Relaxed surfaces of CaNa3SbTe3Cs4 (C2/m)

Miller indices refer to the conventional cell with roughly a = 14.6 Å, b = 14.6 Å, c = 8.3 Å, beta = 90.0°. A slab's termination, or an adsorbate's site, needn't be the most stable one. Unless it was free, the lattice is the bulk crystal's, which may come from another functional.

A (001) slab (4 Ca, 16 Cs, 12 Na, 4 Sb and 12 Te atoms), relaxed in r2SCAN+rVV10:
48
Lattice="10.3661 0 0 -0.0075 10.3661 0 0 0 30.9723" pbc="T T F"
Cs 6.434 1.25 7.947
Cs 1.344 1.345 7.908
Cs 1.245 6.435 7.947
Cs 6.524 6.529 7.993
Te 3.913 3.916 9.226
Te 9.041 3.861 9.328
Te 3.855 9.043 9.328
Sb 9.11 9.116 9.293
Ca 9.081 1.293 11.078
Na 3.868 1.356 11.075
Na 1.353 3.869 11.075
Na 6.423 3.94 11.066
Na 3.935 6.426 11.066
Na 9.021 6.508 11.077
Na 6.501 9.026 11.077
Ca 1.286 9.082 11.078
Sb 1.269 1.27 12.828
Te 6.505 1.331 12.822
Te 1.326 6.506 12.822
Te 6.452 6.456 12.89
Cs 3.866 3.869 14.181
Cs 9.09 3.934 14.218
Cs 3.928 9.093 14.218
Cs 9.025 9.032 14.271
Cs 1.327 1.328 16.701
Cs 6.424 1.266 16.754
Cs 1.262 6.425 16.754
Cs 6.486 6.49 16.791
Te 3.901 3.903 18.082
Sb 9.083 9.09 18.144
Te 9.026 3.853 18.15
Te 3.847 9.029 18.15
Na 3.851 1.334 19.896
Ca 9.066 1.278 19.894
Na 1.331 3.852 19.896
Na 6.417 3.934 19.906
Na 3.929 6.42 19.906
Na 8.999 6.49 19.897
Na 6.484 9.004 19.897
Ca 1.271 9.067 19.894
Te 6.497 1.316 21.644
Te 1.311 6.498 21.644
Sb 1.242 1.243 21.679
Te 6.439 6.443 21.746
Cs 3.828 3.831 22.98
Cs 9.107 3.924 23.025
Cs 3.918 9.11 23.025
Cs 9.008 9.015 23.064

A (110) slab (2 Ca, 8 Cs, 6 Na, 2 Sb and 6 Te atoms), relaxed in r2SCAN+rVV10:
24
Lattice="8.4956 0 0 0.008 10.3661 0 0 0 24.2566" pbc="T T F"
Cs 5.768 3.842 8.014
Cs 5.651 9.124 7.983
Na 0.667 6.424 8.153
Na 0.623 1.348 8.31
Te 2.115 3.904 8.369
Te 1.999 9.045 8.406
Te 6.956 6.494 10.518
Sb 6.944 1.278 10.621
Na 0.159 3.874 10.76
Ca 0.143 9.072 10.837
Cs 3.173 1.351 11.002
Cs 3.122 6.425 11.041
Cs 5.382 3.941 13.215
Cs 5.331 9.015 13.255
Ca 8.361 1.294 13.42
Na 8.344 6.492 13.497
Sb 1.56 9.089 13.636
Te 1.547 3.872 13.739
Te 6.505 1.322 15.85
Te 6.389 6.462 15.888
Na 7.881 9.018 15.947
Na 7.837 3.942 16.104
Cs 2.736 6.524 16.243
Cs 2.853 1.242 16.273

A (001) slab (6 Ca, 24 Cs, 18 Na, 6 Sb and 18 Te atoms), relaxed in r2SCAN+rVV10 with the first 24 atoms held:
72
Lattice="10.3661 0 0 -0.0075 10.3661 0 0 0 39.4679" pbc="T T F"
Cs 1.332 1.333 16.686
Cs 6.425 1.268 16.736
Cs 1.263 6.426 16.736
Cs 6.49 6.495 16.785
Te 3.905 3.908 17.978
Sb 9.081 9.087 18.035
Te 9.029 3.867 18.057
Te 3.86 9.031 18.057
Na 3.848 1.341 19.729
Ca 9.074 1.278 19.734
Na 1.339 3.849 19.729
Na 6.418 3.932 19.734
Na 3.927 6.421 19.734
Na 9.007 6.504 19.739
Na 6.497 9.012 19.739
Ca 1.271 9.075 19.734
Sb 1.265 1.266 21.433
Te 6.485 1.322 21.411
Te 1.317 6.486 21.411
Te 6.44 6.445 21.49
Cs 3.856 3.858 22.683
Cs 9.082 3.927 22.732
Cs 3.92 9.085 22.732
Cs 9.013 9.02 22.782
Cs 6.433 1.248 7.89
Cs 1.339 1.34 7.852
Cs 1.244 6.434 7.89
Cs 6.521 6.526 7.934
Te 3.911 3.914 9.164
Sb 9.107 9.114 9.24
Te 9.037 3.859 9.271
Te 3.852 9.04 9.271
Ca 9.079 1.292 11.024
Na 3.865 1.355 11.018
Na 1.352 3.866 11.018
Na 6.419 3.937 11.01
Na 3.933 6.422 11.01
Na 9.018 6.504 11.021
Na 6.498 9.022 11.021
Ca 1.285 9.08 11.024
Sb 1.267 1.267 12.776
Te 6.502 1.329 12.768
Te 1.325 6.502 12.768
Te 6.447 6.452 12.839
Cs 3.864 3.867 14.107
Cs 9.088 3.934 14.15
Cs 3.928 9.091 14.15
Cs 9.021 9.027 14.191
Cs 1.325 1.326 25.277
Cs 6.418 1.262 25.318
Cs 1.258 6.419 25.318
Cs 6.481 6.486 25.361
Te 3.898 3.901 26.629
Te 9.021 3.851 26.7
Te 3.844 9.024 26.7
Sb 9.079 9.085 26.692
Na 3.848 1.331 28.447
Ca 9.06 1.273 28.444
Na 1.328 3.849 28.447
Ca 1.267 9.061 28.444
Na 6.413 3.931 28.458
Na 3.927 6.416 28.458
Na 8.994 6.487 28.45
Na 6.481 8.998 28.45
Sb 1.238 1.239 30.228
Te 6.494 1.313 30.197
Te 1.308 6.494 30.197
Te 6.435 6.439 30.304
Cs 3.825 3.827 31.534
Cs 9.102 3.919 31.578
Cs 9.006 9.013 31.616
Cs 3.912 9.105 31.578
